Relaxed point defects in NaN10Ce2Th2Y5 (P3m1)

Each is one defect in a periodic cell, named by the atoms that it adds and removes. Nearby atoms may have rearranged, and its site needn't be the most stable one. Unless it was free, the lattice is the bulk crystal's, which may come from another functional.

One interstitial He atom (Ce8HeN40Na4Th8Y20, net moment 2.7 μB), relaxed in r2SCAN with the lattice free:
81
Lattice="3.5376 6.1272 -0.0001 3.5375 -6.1272 0 0.0004 0.0002 -29.0268" pbc="T T T"
N 3.524 -4.082 -27.181
N 1.768 -1.04 -27.181
N 5.305 -1.025 -27.216
N 3.549 2.046 -27.181
Ce 3.536 -2.047 -26.188
Ce 1.768 1.017 -26.204
Ce 5.305 1.018 -26.188
Ce 3.537 4.081 -26.188
N 0.001 -0.003 -24.573
N 3.534 -0.003 -24.573
N 1.768 3.057 -24.573
N 5.305 3.06 -24.57
Th 3.537 -4.089 -23.058
Th 1.768 -1.025 -23.058
Th 5.305 -1.025 -23.056
Th 3.536 2.038 -23.058
N 3.538 -0.005 -21.503
N 1.768 3.061 -21.503
N 5.305 3.06 -21.502
N 3.536 6.123 -21.503
Y 3.536 -2.047 -20.052
Y 1.768 1.017 -20.052
Y 5.305 1.018 -20.052
Y 3.537 4.081 -20.052
N 3.537 -4.089 -18.704
N 1.768 -1.025 -18.704
N 5.305 -1.025 -18.704
N 3.536 2.038 -18.704
Y 3.537 -0.004 -17.275
Y 1.768 3.06 -17.275
Y 5.305 3.06 -17.274
Y 3.537 6.123 -17.275
N 3.537 -2.046 -15.893
N 1.768 1.017 -15.893
N 5.305 1.017 -15.893
N 3.537 4.081 -15.893
Y 3.537 -4.089 -14.495
Y 1.768 -1.025 -14.495
Y 5.306 -1.025 -14.495
Y 3.537 2.038 -14.495
N 3.537 -0.004 -13.083
N 1.768 3.06 -13.083
N 5.306 3.06 -13.083
N 3.537 6.123 -13.083
Y 3.537 -2.046 -11.714
Y 1.768 1.017 -11.714
Y 5.306 1.017 -11.714
Y 3.537 4.081 -11.714
N 3.537 -4.089 -10.273
N 1.768 -1.025 -10.273
N 5.306 -1.025 -10.272
N 3.537 2.038 -10.273
Y 3.537 -0.004 -8.942
Y 1.768 3.06 -8.942
Y 5.306 3.06 -8.941
Y 3.537 6.123 -8.942
N 3.537 -2.046 -7.449
N 1.768 1.017 -7.448
N 5.306 1.017 -7.449
N 3.537 4.081 -7.449
Th 3.537 -4.089 -5.961
Th 1.768 -1.025 -5.961
Th 5.306 -1.025 -5.962
Th 3.537 2.038 -5.961
N 3.536 -0.003 -4.552
N 1.768 3.059 -4.552
N 5.306 3.06 -4.555
N 3.538 6.124 -4.552
Ce 3.538 -2.046 -2.851
Ce 5.306 1.016 -2.851
Ce 3.536 4.081 -2.851
Ce 1.768 1.017 -2.837
N 3.524 -4.081 -1.868
N 1.768 -1.04 -1.868
N 3.55 2.046 -1.868
N 5.306 -1.025 -1.826
Na 5.305 -2.955 -0.001
Na 3.634 -0.06 -0.001
Na 6.977 -0.06 -0.001
He 1.768 1.017 -0.015
Na 5.305 3.06 -0.002
